Relaxed structures from a DFT study of P substituting for Al at the coincidence interface of Al3Sc(111) with Ru(0001)

They can include metastable forms and reference structures, such as a clean host or a free molecule. Learned potentials proposed many of the starting structures, and made any amorphous part.

A slab (Al53PRu52Sc18), relaxed in r2SCAN with the first 25 atoms held:
124
Lattice="8.6688 5.0049 0 -8.6688 5.0049 0 0 0 33.41" pbc="T T F"
Ru -1.451 5.388 12.631
Ru 0.715 7.212 12.631
Ru -1.948 8.176 12.631
Ru -0.724 2.643 12.686
Ru -3.372 3.462 12.69
Ru 3.98 3.913 12.686
Ru -5.941 4.21 12.686
Ru 1.166 4.573 12.726
Ru 6.014 5.797 12.69
Ru -3.962 6.317 12.726
Ru 3.343 6.512 12.69
Ru 0.112 9.886 12.726
Ru 1.995 1.92 12.762
Al 3.46 2.649 14.802
Al -2.259 2.723 14.794
Al 0.631 2.825 14.802
Al 4.817 5.203 14.794
Al -6.775 5.292 14.802
Al 3.427 7.845 14.794
Al -0.731 5.261 14.937
Al -2.418 7.616 14.937
Al 0.465 7.899 14.937
Sc -3.725 5.145 14.993
Sc 7.647 5.262 14.993
Sc 2.063 5.365 14.993
Ru -1.111 1.146 6.503
Ru 3.547 2.308 6.502
Ru 0.882 3.063 6.501
Ru -1.789 3.835 6.504
Ru 5.547 4.231 6.504
Ru -4.45 4.615 6.504
Ru 2.883 4.991 6.504
Ru -7.11 5.382 6.501
Ru 0.207 5.763 6.5
Ru -2.447 6.547 6.5
Ru 4.885 6.921 6.505
Ru 2.225 7.691 6.505
Ru -0.441 8.453 6.5
Ru 1.996 1.917 8.514
Ru -0.673 2.674 8.518
Ru -3.346 3.463 8.524
Ru 3.986 3.849 8.519
Ru -5.995 4.233 8.518
Ru 1.317 4.597 8.515
Ru -1.354 5.377 8.508
Ru 6.005 5.769 8.524
Ru -4.012 6.169 8.516
Ru 3.328 6.527 8.523
Ru 0.674 7.295 8.507
Ru -2.001 8.094 8.507
Ru 0.013 9.999 8.515
Ru -1.085 1.122 10.612
Ru 3.532 2.323 10.617
Ru 0.874 3.05 10.616
Ru -1.798 3.832 10.608
Ru 5.548 4.247 10.609
Ru -4.445 4.656 10.614
Ru 2.841 4.984 10.613
Ru -7.094 5.39 10.616
Ru 0.193 5.745 10.581
Ru -2.46 6.573 10.581
Ru 4.884 6.925 10.595
Ru 2.233 7.689 10.608
Ru -0.419 8.456 10.58
Al 0.55 1.098 17.281
Al -3.779 3.569 17.306
Sc -0.882 3.573 17.3
Al 1.998 3.587 17.282
Sc 4.859 3.589 17.296
Al -5.237 6.094 17.28
Al -2.319 6.084 17.317
Al 0.548 6.119 17.318
Al 3.453 6.114 17.305
Al 6.306 6.101 17.308
Al -0.917 8.583 17.32
Sc 2.002 8.62 17.296
Sc 1.991 1.928 19.647
Al -0.897 1.931 19.67
Al -5.235 4.426 19.668
Al -2.33 4.42 19.686
Al 0.545 4.425 19.674
Al 3.437 4.426 19.667
Al 6.313 4.421 19.677
Al -3.79 6.927 19.664
Sc -0.898 6.927 19.672
Al 1.993 6.941 19.676
Sc 4.881 6.933 19.655
Al 0.546 9.434 19.665
Al -2.333 2.771 22.042
Al 0.536 2.77 22.036
Al 3.429 2.763 22.032
Al -6.676 5.264 22.024
Sc -3.793 5.268 22.035
Sc 1.992 5.268 22.037
Al 4.874 5.263 22.029
Sc 7.769 5.263 22.033
Al -2.349 7.765 22.034
Al 0.55 7.765 22.033
Al 3.44 7.769 22.036
Al -0.899 5.249 22.064
Al 0.53 1.054 24.367
Al -3.789 3.635 24.431
Al 1.987 3.634 24.431
Sc 4.873 3.603 24.366
Al -2.384 6.089 24.441
Al 0.58 6.089 24.441
Al 6.337 6.058 24.37
Al -0.903 8.608 24.408
Sc 1.991 8.608 24.365
Sc -0.901 3.562 24.474
Al -5.22 6.094 24.453
Al 3.415 6.093 24.456
P -0.901 1.779 26.658
Sc 1.835 1.958 26.707
Sc -0.904 6.945 26.72
Sc 5.025 6.963 26.708
Al 0.483 9.423 26.841
Al 6.374 4.415 26.85
Al -5.248 4.463 26.918
Al 3.441 4.465 26.915
Al -2.421 4.569 26.887
Al 0.614 4.572 26.89
Al -3.86 6.936 26.897
Al 2.056 6.938 26.9

A slab (Al53PRu52Sc18), relaxed in r2SCAN with the first 25 atoms held:
124
Lattice="8.6688 5.0049 0 -8.6688 5.0049 0 0 0 33.41" pbc="T T F"
Ru -1.451 5.388 12.631
Ru 0.715 7.212 12.631
Ru -1.948 8.176 12.631
Ru -0.724 2.643 12.686
Ru -3.372 3.462 12.69
Ru 3.98 3.913 12.686
Ru -5.941 4.21 12.686
Ru 1.166 4.573 12.726
Ru 6.014 5.797 12.69
Ru -3.962 6.317 12.726
Ru 3.343 6.512 12.69
Ru 0.112 9.886 12.726
Ru 1.995 1.92 12.762
Al 3.46 2.649 14.802
Al -2.259 2.723 14.794
Al 0.631 2.825 14.802
Al 4.817 5.203 14.794
Al -6.775 5.292 14.802
Al 3.427 7.845 14.794
Al -0.731 5.261 14.937
Al -2.418 7.616 14.937
Al 0.465 7.899 14.937
Sc -3.725 5.145 14.993
Sc 7.647 5.262 14.993
Sc 2.063 5.365 14.993
Ru -1.111 1.146 6.504
Ru 3.547 2.308 6.502
Ru 0.882 3.063 6.501
Ru -1.789 3.835 6.504
Ru 5.547 4.231 6.504
Ru -4.45 4.615 6.504
Ru 2.883 4.991 6.504
Ru -7.111 5.382 6.501
Ru 0.207 5.763 6.5
Ru -2.447 6.547 6.5
Ru 4.885 6.921 6.505
Ru 2.225 7.691 6.505
Ru -0.441 8.454 6.5
Ru 1.996 1.917 8.515
Ru -0.673 2.674 8.518
Ru -3.346 3.463 8.524
Ru 3.986 3.849 8.52
Ru -5.995 4.233 8.518
Ru 1.317 4.597 8.515
Ru -1.354 5.377 8.508
Ru 6.005 5.769 8.524
Ru -4.012 6.169 8.516
Ru 3.328 6.527 8.524
Ru 0.674 7.295 8.508
Ru -2.001 8.094 8.508
Ru 0.014 9.999 8.515
Ru -1.085 1.122 10.612
Ru 3.532 2.323 10.616
Ru 0.874 3.05 10.616
Ru -1.798 3.832 10.609
Ru 5.547 4.246 10.609
Ru -4.445 4.656 10.614
Ru 2.841 4.984 10.613
Ru -7.094 5.389 10.616
Ru 0.192 5.745 10.581
Ru -2.46 6.573 10.581
Ru 4.884 6.925 10.595
Ru 2.233 7.689 10.608
Ru -0.419 8.456 10.58
Al 0.552 1.098 17.279
Al -3.778 3.572 17.311
Sc -0.882 3.575 17.297
Al 2.001 3.587 17.28
Sc 4.862 3.59 17.295
Al -5.233 6.093 17.284
Al -2.322 6.084 17.321
Al 0.549 6.118 17.319
Al 3.458 6.118 17.303
Al 6.308 6.102 17.31
Al -0.917 8.581 17.316
Sc 2.004 8.619 17.295
Sc 1.991 1.929 19.643
Al -0.899 1.935 19.668
Al -5.226 4.43 19.676
Al -2.342 4.429 19.702
Al 0.543 4.429 19.666
Al 3.443 4.429 19.662
Al 6.311 4.414 19.683
Al -3.784 6.922 19.674
Sc -0.894 6.931 19.67
Sc 4.885 6.931 19.661
Al 1.998 6.955 19.684
Al 0.547 9.432 19.66
Al -2.341 2.76 22.039
Al 0.544 2.765 22.019
Al 3.425 2.787 21.979
Al -6.705 5.263 21.981
Al -0.895 5.268 22.044
Sc 2 5.275 22.026
Sc 7.767 5.257 22.025
Al -2.339 7.758 22.045
Al 0.56 7.772 22.048
Al 3.447 7.772 22.044
Sc -3.826 5.287 22.139
Al 4.884 5.255 22.053
Al 0.447 1.071 24.384
Sc 4.816 3.455 24.377
Sc -0.872 3.583 24.372
Al 1.964 3.698 24.38
P -5.13 6.043 24.377
Al 6.337 6.033 24.439
Al 0.611 6.126 24.442
Al 3.44 6.089 24.445
Al -0.888 8.609 24.442
Sc 2.088 8.728 24.38
Al -3.72 3.575 24.481
Al -2.287 6.054 24.487
Sc 2.133 1.855 26.469
Sc -0.836 6.918 26.748
Sc 4.932 6.9 26.745
Al 3.453 4.404 26.847
Al 0.582 9.445 26.849
Al -0.828 1.857 26.864
Al -2.278 4.401 26.949
Al 0.647 4.418 26.874
Al 6.383 4.406 26.904
Al 2.048 6.907 26.901
Al -5.12 4.378 27.001
Al -3.68 6.872 26.993
